Relaxed structures from a DFT study of a free-standing 0.65 nm diameter [100] nanowire of Ta (Im-3m); 6 atoms per repeat

They can include metastable forms, forms that only their symmetry keeps from distorting, and reference structures, such as a clean host or a free molecule. Many lattices were held, and may come from another functional.

A wire (6 Ta atoms), relaxed in PBEsol:
6
Lattice="3.3087 0 0 0 16.2 0 0 -8.1 14.0296" pbc="T F F"
Ta 0 4.05 5.895
Ta 1.654 1.886 6.025
Ta 1.654 6.213 6.025
Ta 0 1.887 8.005
Ta 0 6.213 8.005
Ta 1.654 4.05 8.135

A wire (6 Ta atoms), relaxed in r2SCAN:
6
Lattice="3.3087 0 0 0 16.2 0 0 -8.1 14.0296" pbc="T F F"
Ta 0 4.05 5.881
Ta 1.654 1.87 6.016
Ta 1.654 6.23 6.016
Ta 0 1.87 8.014
Ta 0 6.23 8.014
Ta 1.654 4.05 8.148
